Relaxed structures from a DFT study of an adlayer of CN on Pt(111)

They can include metastable forms and reference structures, such as a clean host or a free molecule. Learned potentials proposed many of the starting structures, and made any amorphous part.

A slab (C6N6Pt76), relaxed in rev-vdW-DF2 with the first 38 atoms held:
88
Lattice="12.1874 0 0 -6.0937 10.5546 0 0 0 22.5" pbc="T T F"
Pt 0 0 6
Pt 4.811 0.555 6
Pt 9.622 1.111 6
Pt 2.245 1.667 6
Pt 7.056 2.222 6
Pt -0.321 2.777 6
Pt 4.49 3.333 6
Pt 9.301 3.889 6
Pt 1.924 4.444 6
Pt 6.735 5 6
Pt -0.641 5.555 6
Pt 4.169 6.111 6
Pt -3.207 6.666 6
Pt 1.604 7.222 6
Pt 6.414 7.777 6
Pt -0.962 8.333 6
Pt 3.849 8.888 6
Pt -3.528 9.444 6
Pt 1.283 9.999 6
Pt 3.207 0.37 8.283
Pt 8.018 0.926 8.283
Pt 0.641 1.481 8.283
Pt 5.452 2.037 8.283
Pt 10.263 2.592 8.283
Pt 2.886 3.148 8.283
Pt 7.697 3.703 8.283
Pt 0.321 4.259 8.283
Pt 5.132 4.814 8.283
Pt -2.245 5.37 8.283
Pt 2.566 5.925 8.283
Pt 7.377 6.481 8.283
Pt 0 7.036 8.283
Pt 4.811 7.592 8.283
Pt -2.566 8.147 8.283
Pt 2.245 8.703 8.283
Pt -5.132 9.258 8.283
Pt -0.321 9.814 8.283
Pt 4.49 10.369 8.283
Pt 6.392 0.741 10.536
Pt 11.21 1.302 10.53
Pt 1.285 2.938 10.527
Pt 6.074 3.519 10.514
Pt 3.527 4.636 10.537
Pt 0.954 5.757 10.527
Pt 5.737 6.299 10.522
Pt -1.624 6.838 10.522
Pt -4.175 7.965 10.536
Pt 0.647 8.508 10.527
Pt 5.418 9.072 10.517
Pt -1.934 9.648 10.522
Pt 1.622 0.173 10.572
Pt 8.669 2.396 10.563
Pt -1.271 4.076 10.611
Pt 8.343 5.216 10.568
Pt 2.861 10.171 10.574
Pt 3.834 1.843 10.694
Pt 3.203 7.415 10.702
Pt 1.883 4.443 12.72
Pt -1.02 8.33 12.7
Pt 7.006 2.271 12.796
Pt 6.706 4.998 12.787
Pt 6.371 7.774 12.765
Pt 1.323 10.007 12.821
Pt 6.066 10.545 12.753
Pt 4.774 0.567 12.949
Pt 9.529 1.231 12.889
Pt -0.442 2.83 12.874
Pt 4.45 3.261 12.909
Pt 9.186 3.904 12.87
Pt -0.753 5.498 12.874
Pt -3.29 6.606 12.925
Pt 1.616 7.223 12.933
Pt -3.609 9.507 12.867
Pt 2.224 1.687 12.967
Pt 4.136 6.143 12.963
Pt 3.84 8.855 12.977
C 4.511 4.941 14.438
C 0.475 6.672 14.399
C -3.285 7.846 14.417
C 3.962 10.151 14.414
C -0.278 10.442 14.44
C 1.059 2.093 14.456
N -0.303 6.159 15.149
N 9.929 0.522 15.161
N 0.235 2.48 15.228
N 4.647 4.037 15.21
N -3.372 8.759 15.182
N 0.494 10.049 15.256

A slab (C8N8Pt76), relaxed in rev-vdW-DF2 with the first 38 atoms held:
92
Lattice="12.1874 0 0 -6.0937 10.5546 0 0 0 22.5" pbc="T T F"
Pt 0 0 6
Pt 4.811 0.555 6
Pt 9.622 1.111 6
Pt 2.245 1.667 6
Pt 7.056 2.222 6
Pt -0.321 2.777 6
Pt 4.49 3.333 6
Pt 9.301 3.889 6
Pt 1.924 4.444 6
Pt 6.735 5 6
Pt -0.641 5.555 6
Pt 4.169 6.111 6
Pt -3.207 6.666 6
Pt 1.604 7.222 6
Pt 6.414 7.777 6
Pt -0.962 8.333 6
Pt 3.849 8.888 6
Pt -3.528 9.444 6
Pt 1.283 9.999 6
Pt 3.207 0.37 8.283
Pt 8.018 0.926 8.283
Pt 0.641 1.481 8.283
Pt 5.452 2.037 8.283
Pt 10.263 2.592 8.283
Pt 2.886 3.148 8.283
Pt 7.697 3.703 8.283
Pt 0.321 4.259 8.283
Pt 5.132 4.814 8.283
Pt -2.245 5.37 8.283
Pt 2.566 5.925 8.283
Pt 7.377 6.481 8.283
Pt 0 7.036 8.283
Pt 4.811 7.592 8.283
Pt -2.566 8.147 8.283
Pt 2.245 8.703 8.283
Pt -5.132 9.258 8.283
Pt -0.321 9.814 8.283
Pt 4.49 10.369 8.283
Pt 1.585 0.172 10.517
Pt 6.426 0.708 10.523
Pt 8.693 2.369 10.522
Pt 1.28 2.957 10.515
Pt 6.099 3.539 10.527
Pt 8.351 5.153 10.546
Pt 0.968 5.759 10.543
Pt 5.751 6.305 10.531
Pt -1.625 6.844 10.526
Pt -4.182 7.958 10.533
Pt 0.666 8.518 10.529
Pt 3.911 1.848 10.604
Pt -1.271 4.061 10.567
Pt 3.51 4.637 10.557
Pt 5.432 9.07 10.582
Pt -1.946 9.628 10.564
Pt 11.242 1.271 10.653
Pt 3.217 7.409 10.664
Pt 2.908 10.178 10.675
Pt 2.26 1.641 12.742
Pt 7.045 2.223 12.729
Pt 1.986 4.448 12.808
Pt 6.728 4.969 12.819
Pt -0.722 5.473 12.793
Pt -3.172 6.686 12.845
Pt 6.377 7.801 12.818
Pt -0.971 8.351 12.777
Pt 4.807 0.581 12.948
Pt -0.302 2.728 12.905
Pt 4.478 3.244 12.879
Pt 9.233 3.906 12.856
Pt 4.139 6.167 12.948
Pt 1.654 7.261 12.891
Pt -3.443 9.451 12.853
Pt 1.37 10.015 12.899
Pt 0.005 0.021 12.958
Pt 9.615 1.106 12.999
Pt 3.875 8.914 13.073
C 7.465 6.471 14.205
C 0.242 6.975 14.227
C 0.64 3.457 14.437
C 4.523 4.944 14.409
C 5.867 0.011 14.462
C 9.391 2.283 14.521
C -4.976 10.072 14.465
C 3.998 8.868 14.987
N 4.678 3.972 15.095
N -0.515 6.57 15.068
N 1.377 3.971 15.217
N -4.096 9.746 15.202
N 0.609 10.203 15.233
N 9.224 3.171 15.296
N 7.264 6.508 15.385
N 4.101 8.84 16.153

A slab (C8N8Pt76), relaxed in rev-vdW-DF2 with the first 38 atoms held:
92
Lattice="12.1874 0 0 -6.0937 10.5546 0 0 0 22.5" pbc="T T F"
Pt 0 0 6
Pt 4.811 0.555 6
Pt 9.622 1.111 6
Pt 2.245 1.667 6
Pt 7.056 2.222 6
Pt -0.321 2.777 6
Pt 4.49 3.333 6
Pt 9.301 3.889 6
Pt 1.924 4.444 6
Pt 6.735 5 6
Pt -0.641 5.555 6
Pt 4.169 6.111 6
Pt -3.207 6.666 6
Pt 1.604 7.222 6
Pt 6.414 7.777 6
Pt -0.962 8.333 6
Pt 3.849 8.888 6
Pt -3.528 9.444 6
Pt 1.283 9.999 6
Pt 3.207 0.37 8.283
Pt 8.018 0.926 8.283
Pt 0.641 1.481 8.283
Pt 5.452 2.037 8.283
Pt 10.263 2.592 8.283
Pt 2.886 3.148 8.283
Pt 7.697 3.703 8.283
Pt 0.321 4.259 8.283
Pt 5.132 4.814 8.283
Pt -2.245 5.37 8.283
Pt 2.566 5.925 8.283
Pt 7.377 6.481 8.283
Pt 0 7.036 8.283
Pt 4.811 7.592 8.283
Pt -2.566 8.147 8.283
Pt 2.245 8.703 8.283
Pt -5.132 9.258 8.283
Pt -0.321 9.814 8.283
Pt 4.49 10.369 8.283
Pt 6.393 0.72 10.523
Pt 8.668 2.391 10.517
Pt 1.297 2.936 10.518
Pt 6.077 3.527 10.528
Pt 3.539 4.637 10.522
Pt 8.35 5.164 10.543
Pt 0.967 5.769 10.523
Pt 5.753 6.309 10.532
Pt -1.628 6.844 10.531
Pt -4.167 7.975 10.549
Pt 0.658 8.518 10.532
Pt -1.946 9.643 10.544
Pt 1.594 0.173 10.608
Pt 11.225 1.279 10.557
Pt -1.26 4.077 10.593
Pt 5.444 9.064 10.556
Pt 2.884 10.188 10.631
Pt 3.845 1.829 10.68
Pt 3.208 7.432 10.694
Pt 7.024 2.219 12.738
Pt 1.909 4.453 12.712
Pt -0.985 8.338 12.733
Pt -0.346 2.795 12.839
Pt 6.716 4.954 12.808
Pt -0.705 5.487 12.849
Pt 6.42 7.788 12.82
Pt 9.596 1.109 12.903
Pt 4.463 3.259 12.895
Pt 9.231 3.923 12.858
Pt 4.131 6.13 12.943
Pt -3.17 6.679 12.866
Pt 1.645 7.239 12.937
Pt 1.369 9.983 12.875
Pt -6.017 10.543 12.873
Pt 4.806 0.568 12.957
Pt 2.263 1.676 12.974
Pt 3.883 8.853 13.007
Pt -3.495 9.443 12.963
C 7.448 6.433 14.214
C 9.384 2.277 14.447
C 4.385 4.929 14.444
C 0.465 6.711 14.384
C -0.201 10.526 14.448
C 1.207 2.248 14.494
C 4.798 9.619 14.535
C -3.318 9.413 14.879
N -0.345 6.195 15.102
N 4.493 3.979 15.163
N 0.669 10.138 15.17
N 0.437 2.705 15.279
N 9.187 3.125 15.26
N 7.227 6.397 15.39
N 5.481 10.113 15.371
N -3.148 9.424 16.037

A slab (C8N8Pt76), relaxed in rev-vdW-DF2 with the first 38 atoms held:
92
Lattice="12.1874 0 0 -6.0937 10.5546 0 0 0 22.5" pbc="T T F"
Pt 0 0 6
Pt 4.811 0.555 6
Pt 9.622 1.111 6
Pt 2.245 1.667 6
Pt 7.056 2.222 6
Pt -0.321 2.777 6
Pt 4.49 3.333 6
Pt 9.301 3.889 6
Pt 1.924 4.444 6
Pt 6.735 5 6
Pt -0.641 5.555 6
Pt 4.169 6.111 6
Pt -3.207 6.666 6
Pt 1.604 7.222 6
Pt 6.414 7.777 6
Pt -0.962 8.333 6
Pt 3.849 8.888 6
Pt -3.528 9.444 6
Pt 1.283 9.999 6
Pt 3.207 0.37 8.283
Pt 8.018 0.926 8.283
Pt 0.641 1.481 8.283
Pt 5.452 2.037 8.283
Pt 10.263 2.592 8.283
Pt 2.886 3.148 8.283
Pt 7.697 3.703 8.283
Pt 0.321 4.259 8.283
Pt 5.132 4.814 8.283
Pt -2.245 5.37 8.283
Pt 2.566 5.925 8.283
Pt 7.377 6.481 8.283
Pt 0 7.036 8.283
Pt 4.811 7.592 8.283
Pt -2.566 8.147 8.283
Pt 2.245 8.703 8.283
Pt -5.132 9.258 8.283
Pt -0.321 9.814 8.283
Pt 4.49 10.369 8.283
Pt 6.408 0.71 10.518
Pt 8.677 2.375 10.513
Pt 1.299 2.924 10.517
Pt 3.539 4.625 10.521
Pt 8.354 5.153 10.537
Pt 0.953 5.755 10.522
Pt -4.178 7.947 10.549
Pt 0.652 8.512 10.527
Pt 5.429 9.059 10.542
Pt 1.612 0.16 10.55
Pt 11.23 1.258 10.567
Pt 6.088 3.537 10.55
Pt -1.248 4.037 10.611
Pt 5.766 6.313 10.562
Pt -1.633 6.832 10.575
Pt 3.216 7.396 10.623
Pt -1.931 9.6 10.604
Pt 2.893 10.174 10.646
Pt 3.877 1.814 10.658
Pt 7.042 2.209 12.749
Pt 1.915 4.424 12.714
Pt 9.232 3.85 12.832
Pt 6.688 4.929 12.826
Pt 6.34 7.749 12.833
Pt 6.031 10.529 12.832
Pt 2.318 1.604 12.874
Pt -0.308 2.731 12.896
Pt 4.459 3.258 12.906
Pt -0.685 5.377 12.856
Pt 4.108 6.117 12.929
Pt -3.135 6.639 12.862
Pt 1.656 7.238 12.873
Pt -0.898 8.315 12.857
Pt -3.346 9.409 12.864
Pt 1.343 10.011 12.89
Pt 4.86 0.575 12.989
Pt 9.592 1.096 12.956
Pt 3.819 8.885 13.024
C -5.163 9.266 14.108
C 0.088 7 14.158
C 0.776 2.276 14.442
C 7.97 6.07 14.381
C 5.907 0.07 14.539
C 4.253 4.927 14.455
C 9.437 2.197 14.553
C 3.895 8.827 14.945
N -0.298 6.191 14.984
N -4.286 9.302 14.952
N 4.335 3.971 15.169
N 7.248 5.587 15.197
N 1.595 1.977 15.254
N 0.57 10.295 15.395
N 9.331 2.923 15.481
N 3.969 8.774 16.112

A slab (C8N8Pt76), relaxed in rev-vdW-DF2 with the first 38 atoms held:
92
Lattice="12.1874 0 0 -6.0937 10.5546 0 0 0 22.5" pbc="T T F"
Pt 0 0 6
Pt 4.811 0.555 6
Pt 9.622 1.111 6
Pt 2.245 1.667 6
Pt 7.056 2.222 6
Pt -0.321 2.777 6
Pt 4.49 3.333 6
Pt 9.301 3.889 6
Pt 1.924 4.444 6
Pt 6.735 5 6
Pt -0.641 5.555 6
Pt 4.169 6.111 6
Pt -3.207 6.666 6
Pt 1.604 7.222 6
Pt 6.414 7.777 6
Pt -0.962 8.333 6
Pt 3.849 8.888 6
Pt -3.528 9.444 6
Pt 1.283 9.999 6
Pt 3.207 0.37 8.283
Pt 8.018 0.926 8.283
Pt 0.641 1.481 8.283
Pt 5.452 2.037 8.283
Pt 10.263 2.592 8.283
Pt 2.886 3.148 8.283
Pt 7.697 3.703 8.283
Pt 0.321 4.259 8.283
Pt 5.132 4.814 8.283
Pt -2.245 5.37 8.283
Pt 2.566 5.925 8.283
Pt 7.377 6.481 8.283
Pt 0 7.036 8.283
Pt 4.811 7.592 8.283
Pt -2.566 8.147 8.283
Pt 2.245 8.703 8.283
Pt -5.132 9.258 8.283
Pt -0.321 9.814 8.283
Pt 4.49 10.369 8.283
Pt 1.588 0.17 10.542
Pt 6.417 0.719 10.534
Pt 8.669 2.372 10.521
Pt 1.282 2.919 10.515
Pt 3.558 4.62 10.519
Pt 8.338 5.173 10.514
Pt 0.959 5.749 10.517
Pt -4.186 7.949 10.547
Pt 0.651 8.498 10.529
Pt 5.419 9.05 10.545
Pt 11.19 1.258 10.611
Pt 3.864 1.836 10.645
Pt 6.112 3.496 10.602
Pt -1.236 4.05 10.593
Pt 5.762 6.301 10.559
Pt -1.63 6.84 10.584
Pt -1.943 9.618 10.557
Pt 2.887 10.149 10.581
Pt 3.2 7.381 10.662
Pt 9.288 3.855 12.747
Pt 1.933 4.391 12.692
Pt 6.72 4.97 12.836
Pt 6.361 7.739 12.838
Pt -0.916 8.252 12.826
Pt -3.364 9.41 12.823
Pt 1.333 9.966 12.819
Pt 6.039 10.523 12.836
Pt 4.848 0.563 12.92
Pt 2.303 1.613 12.873
Pt 7.008 2.271 12.862
Pt -0.338 2.762 12.937
Pt 4.452 3.252 12.928
Pt -0.654 5.434 12.887
Pt 4.14 6.113 12.949
Pt -3.124 6.623 12.877
Pt 1.658 7.175 12.934
Pt 9.65 1.117 12.951
Pt 3.821 8.871 13.006
C -5.147 9.274 14.118
C -0.394 9.899 14.279
C 8.06 5.994 14.422
C 0.649 6.502 14.449
C 8.507 1.563 14.452
C 0.758 2.281 14.457
C 4.306 4.93 14.474
C 3.826 8.933 14.928
N -4.292 9.275 14.98
N 1.605 1.959 15.232
N 7.646 1.956 15.181
N 4.372 3.971 15.187
N -0.094 5.894 15.162
N 7.4 5.5 15.28
N -0.171 9.514 15.389
N 3.831 8.968 16.098

A slab (C10N10Pt76), relaxed in rev-vdW-DF2 with the first 38 atoms held:
96
Lattice="12.1874 0 0 -6.0937 10.5546 0 0 0 22.5" pbc="T T F"
Pt 0 0 6
Pt 4.811 0.555 6
Pt 9.622 1.111 6
Pt 2.245 1.667 6
Pt 7.056 2.222 6
Pt -0.321 2.777 6
Pt 4.49 3.333 6
Pt 9.301 3.889 6
Pt 1.924 4.444 6
Pt 6.735 5 6
Pt -0.641 5.555 6
Pt 4.169 6.111 6
Pt -3.207 6.666 6
Pt 1.604 7.222 6
Pt 6.414 7.777 6
Pt -0.962 8.333 6
Pt 3.849 8.888 6
Pt -3.528 9.444 6
Pt 1.283 9.999 6
Pt 3.207 0.37 8.283
Pt 8.018 0.926 8.283
Pt 0.641 1.481 8.283
Pt 5.452 2.037 8.283
Pt 10.263 2.592 8.283
Pt 2.886 3.148 8.283
Pt 7.697 3.703 8.283
Pt 0.321 4.259 8.283
Pt 5.132 4.814 8.283
Pt -2.245 5.37 8.283
Pt 2.566 5.925 8.283
Pt 7.377 6.481 8.283
Pt 0 7.036 8.283
Pt 4.811 7.592 8.283
Pt -2.566 8.147 8.283
Pt 2.245 8.703 8.283
Pt -5.132 9.258 8.283
Pt -0.321 9.814 8.283
Pt 4.49 10.369 8.283
Pt 11.22 1.231 10.549
Pt 1.271 2.921 10.523
Pt -1.279 4.073 10.543
Pt 3.53 4.606 10.529
Pt 0.973 5.731 10.526
Pt 5.756 6.298 10.537
Pt -1.615 6.854 10.518
Pt -4.193 7.975 10.527
Pt 0.654 8.515 10.533
Pt -1.923 9.644 10.518
Pt 1.61 0.185 10.596
Pt 6.431 0.743 10.565
Pt 3.875 1.836 10.645
Pt 8.669 2.374 10.559
Pt 6.107 3.521 10.578
Pt 8.347 5.177 10.577
Pt 3.199 7.393 10.639
Pt 5.442 9.042 10.636
Pt 2.888 10.155 10.658
Pt -0.342 2.716 12.794
Pt 9.21 3.984 12.841
Pt 1.853 4.409 12.774
Pt 6.67 4.931 12.833
Pt -0.696 5.468 12.814
Pt -3.213 6.671 12.828
Pt -0.951 8.327 12.759
Pt -3.572 9.493 12.841
Pt 4.757 0.577 12.917
Pt 9.628 1.014 12.925
Pt 7.056 2.207 12.896
Pt 4.419 3.245 12.898
Pt 4.093 6.101 12.886
Pt 1.618 7.194 12.899
Pt 6.356 7.791 12.886
Pt 1.366 9.97 12.889
Pt 2.185 1.641 12.962
Pt 6.082 10.501 12.984
Pt 3.838 8.838 13.087
C 10.177 2.466 14.177
C -2.616 8.097 14.201
C 4.293 4.934 14.425
C 0.557 6.591 14.413
C 6.866 6.641 14.381
C -0.347 10.288 14.362
C 1.762 2.671 14.555
C 7.091 2.353 14.819
C -5.883 10.495 14.899
N 9.928 3.341 14.979
C 3.708 8.574 14.985
N -0.216 6.054 15.144
N 0.496 9.835 15.085
N 4.41 4.005 15.166
N 7.099 5.832 15.225
N -2.609 8.367 15.367
N 1.472 3.338 15.486
N 7.12 2.426 15.988
N 3.6 8.322 16.123
N -5.693 10.492 16.054

A slab (C10N10Pt76), relaxed in rev-vdW-DF2 with the first 38 atoms held:
96
Lattice="12.1874 0 0 -6.0937 10.5546 0 0 0 22.5" pbc="T T F"
Pt 0 0 6
Pt 4.811 0.555 6
Pt 9.622 1.111 6
Pt 2.245 1.667 6
Pt 7.056 2.222 6
Pt -0.321 2.777 6
Pt 4.49 3.333 6
Pt 9.301 3.889 6
Pt 1.924 4.444 6
Pt 6.735 5 6
Pt -0.641 5.555 6
Pt 4.169 6.111 6
Pt -3.207 6.666 6
Pt 1.604 7.222 6
Pt 6.414 7.777 6
Pt -0.962 8.333 6
Pt 3.849 8.888 6
Pt -3.528 9.444 6
Pt 1.283 9.999 6
Pt 3.207 0.37 8.283
Pt 8.018 0.926 8.283
Pt 0.641 1.481 8.283
Pt 5.452 2.037 8.283
Pt 10.263 2.592 8.283
Pt 2.886 3.148 8.283
Pt 7.697 3.703 8.283
Pt 0.321 4.259 8.283
Pt 5.132 4.814 8.283
Pt -2.245 5.37 8.283
Pt 2.566 5.925 8.283
Pt 7.377 6.481 8.283
Pt 0 7.036 8.283
Pt 4.811 7.592 8.283
Pt -2.566 8.147 8.283
Pt 2.245 8.703 8.283
Pt -5.132 9.258 8.283
Pt -0.321 9.814 8.283
Pt 4.49 10.369 8.283
Pt 8.662 2.373 10.546
Pt 1.278 2.913 10.54
Pt -1.268 4.066 10.547
Pt 3.546 4.607 10.519
Pt 0.972 5.743 10.513
Pt 5.772 6.303 10.541
Pt -1.613 6.843 10.527
Pt -4.174 7.967 10.547
Pt 0.643 8.518 10.536
Pt -1.924 9.639 10.53
Pt 1.618 0.18 10.627
Pt 6.423 0.743 10.562
Pt 11.231 1.242 10.565
Pt 3.871 1.845 10.634
Pt 6.108 3.515 10.574
Pt 8.352 5.173 10.552
Pt 3.203 7.406 10.628
Pt 5.452 9.056 10.625
Pt 2.887 10.164 10.636
Pt 1.894 4.42 12.731
Pt 9.265 3.849 12.839
Pt 6.708 4.882 12.806
Pt -0.659 5.427 12.834
Pt -3.172 6.568 12.84
Pt -0.931 8.274 12.77
Pt -3.611 9.563 12.847
Pt 4.757 0.594 12.878
Pt 9.62 1.062 12.921
Pt 7.05 2.183 12.918
Pt -0.29 2.745 12.852
Pt 4.434 3.292 12.929
Pt 4.126 6.152 12.851
Pt 1.643 7.193 12.896
Pt 6.364 7.828 12.859
Pt 1.361 9.975 12.873
Pt 12.156 0.004 13.007
Pt 2.21 1.706 13.024
Pt 3.843 8.887 13.056
C -2.566 8.06 14.091
C 10.252 2.54 14.259
C 6.934 6.624 14.288
C -0.378 10.254 14.323
C 4.283 4.493 14.439
C 0.65 6.513 14.425
C 7.023 2.371 14.837
C 2.218 2.164 14.893
C -5.996 10.444 14.924
N -2.979 8.768 14.984
C 3.581 8.75 14.955
N 4.107 5.449 15.134
N 7.183 5.747 15.065
N 0.409 9.795 15.101
N -0.099 5.936 15.153
N 10.372 2.74 15.435
N 6.962 2.504 15.999
N 2.256 2.55 15.999
N 3.357 8.632 16.098
N -5.879 10.329 16.083

A slab (C10N10Pt76), relaxed in rev-vdW-DF2 with the first 38 atoms held:
96
Lattice="12.1874 0 0 -6.0937 10.5546 0 0 0 22.5" pbc="T T F"
Pt 0 0 6
Pt 4.811 0.555 6
Pt 9.622 1.111 6
Pt 2.245 1.667 6
Pt 7.056 2.222 6
Pt -0.321 2.777 6
Pt 4.49 3.333 6
Pt 9.301 3.889 6
Pt 1.924 4.444 6
Pt 6.735 5 6
Pt -0.641 5.555 6
Pt 4.169 6.111 6
Pt -3.207 6.666 6
Pt 1.604 7.222 6
Pt 6.414 7.777 6
Pt -0.962 8.333 6
Pt 3.849 8.888 6
Pt -3.528 9.444 6
Pt 1.283 9.999 6
Pt 3.207 0.37 8.283
Pt 8.018 0.926 8.283
Pt 0.641 1.481 8.283
Pt 5.452 2.037 8.283
Pt 10.263 2.592 8.283
Pt 2.886 3.148 8.283
Pt 7.697 3.703 8.283
Pt 0.321 4.259 8.283
Pt 5.132 4.814 8.283
Pt -2.245 5.37 8.283
Pt 2.566 5.925 8.283
Pt 7.377 6.481 8.283
Pt 0 7.036 8.283
Pt 4.811 7.592 8.283
Pt -2.566 8.147 8.283
Pt 2.245 8.703 8.283
Pt -5.132 9.258 8.283
Pt -0.321 9.814 8.283
Pt 4.49 10.369 8.283
Pt 1.593 0.18 10.511
Pt 11.206 1.286 10.537
Pt 3.83 1.846 10.55
Pt 1.273 2.978 10.523
Pt 6.106 3.519 10.549
Pt -1.311 4.062 10.544
Pt -4.151 7.931 10.535
Pt 5.446 9.073 10.544
Pt 2.857 10.179 10.522
Pt 6.369 0.766 10.58
Pt 8.647 2.393 10.626
Pt 3.508 4.643 10.557
Pt 0.971 5.779 10.562
Pt 5.783 6.292 10.557
Pt -1.603 6.801 10.591
Pt 3.226 7.413 10.639
Pt 0.59 8.518 10.57
Pt -1.943 9.62 10.561
Pt 8.314 5.161 10.688
Pt 12.169 0.003 12.81
Pt 2.287 1.72 12.831
Pt -0.383 2.801 12.785
Pt 4.489 3.313 12.782
Pt 2.006 4.458 12.833
Pt 6.347 7.641 12.787
Pt -3.491 9.481 12.783
Pt 1.229 10.041 12.787
Pt 9.523 1.182 12.869
Pt -0.641 5.561 12.878
Pt 4.071 6.173 12.92
Pt -3.237 6.576 12.906
Pt 1.569 7.294 12.95
Pt -0.946 8.361 12.914
Pt 3.794 8.884 12.882
Pt 4.802 0.575 12.962
Pt 7.011 2.214 12.996
Pt 9.292 3.876 13.038
Pt 6.757 4.946 12.975
C -4.925 9.131 14.133
C 0.662 1.573 14.185
C 0.404 4.935 14.405
C 5.503 5.202 14.433
C 3.778 10.079 14.41
C -1.937 7.705 14.451
C 4.312 0.439 14.825
C 1.52 7.763 14.822
C 6.876 2.276 14.916
C 9.661 3.859 14.924
N 6.675 8.508 14.984
N 9.751 0.457 15.148
N 1.28 4.565 15.127
N 4.585 5.574 15.109
N -2.706 7.129 15.161
N 0.627 1.535 15.381
N 3.922 0.298 15.921
N 1.474 8.122 15.937
N 6.76 2.367 16.077
N -2.211 3.878 16.052

A slab (C10N10Pt76), relaxed in rev-vdW-DF2 with the first 38 atoms held:
96
Lattice="12.1874 0 0 -6.0937 10.5546 0 0 0 22.5" pbc="T T F"
Pt 0 0 6
Pt 4.811 0.555 6
Pt 9.622 1.111 6
Pt 2.245 1.667 6
Pt 7.056 2.222 6
Pt -0.321 2.777 6
Pt 4.49 3.333 6
Pt 9.301 3.889 6
Pt 1.924 4.444 6
Pt 6.735 5 6
Pt -0.641 5.555 6
Pt 4.169 6.111 6
Pt -3.207 6.666 6
Pt 1.604 7.222 6
Pt 6.414 7.777 6
Pt -0.962 8.333 6
Pt 3.849 8.888 6
Pt -3.528 9.444 6
Pt 1.283 9.999 6
Pt 3.207 0.37 8.283
Pt 8.018 0.926 8.283
Pt 0.641 1.481 8.283
Pt 5.452 2.037 8.283
Pt 10.263 2.592 8.283
Pt 2.886 3.148 8.283
Pt 7.697 3.703 8.283
Pt 0.321 4.259 8.283
Pt 5.132 4.814 8.283
Pt -2.245 5.37 8.283
Pt 2.566 5.925 8.283
Pt 7.377 6.481 8.283
Pt 0 7.036 8.283
Pt 4.811 7.592 8.283
Pt -2.566 8.147 8.283
Pt 2.245 8.703 8.283
Pt -5.132 9.258 8.283
Pt -0.321 9.814 8.283
Pt 4.49 10.369 8.283
Pt 1.273 2.908 10.544
Pt -1.272 4.061 10.55
Pt 3.535 4.609 10.517
Pt 0.965 5.742 10.508
Pt 5.761 6.311 10.54
Pt -1.612 6.849 10.523
Pt -4.185 7.974 10.537
Pt 0.638 8.527 10.536
Pt -1.929 9.645 10.529
Pt 1.612 0.18 10.631
Pt 6.421 0.754 10.557
Pt 11.227 1.246 10.559
Pt 3.868 1.849 10.626
Pt 8.662 2.384 10.559
Pt 6.103 3.531 10.582
Pt 8.347 5.177 10.579
Pt 3.194 7.414 10.621
Pt 5.446 9.061 10.633
Pt 2.883 10.176 10.636
Pt 1.868 4.411 12.728
Pt 9.202 3.967 12.845
Pt 6.651 4.919 12.836
Pt -0.673 5.44 12.82
Pt 4.098 6.144 12.849
Pt -3.202 6.639 12.821
Pt -0.944 8.294 12.777
Pt 4.755 0.604 12.868
Pt 9.628 1.052 12.917
Pt 7.048 2.205 12.908
Pt -0.289 2.727 12.861
Pt 4.412 3.298 12.927
Pt 1.621 7.197 12.882
Pt 6.348 7.831 12.877
Pt -3.615 9.569 12.854
Pt 1.358 9.99 12.869
Pt 2.211 1.699 13.037
Pt 6.059 10.542 13.015
Pt 3.824 8.873 13.063
C -2.604 8.069 14.122
C 10.26 2.53 14.169
C 6.826 6.647 14.348
C -0.387 10.237 14.306
C 4.202 4.48 14.445
C 0.636 6.521 14.419
C 6.978 2.354 14.829
C 2.343 2.036 14.927
C 6.105 10.529 14.94
N 9.865 3.33 14.997
C 3.564 8.716 14.96
N -2.986 8.783 15.023
N 7.043 5.742 15.099
N 0.396 9.784 15.092
N 3.992 5.415 15.157
N -0.097 5.953 15.168
N 6.886 2.453 15.992
N 2.486 2.326 16.053
N 3.347 8.583 16.103
N -6.048 10.512 16.109
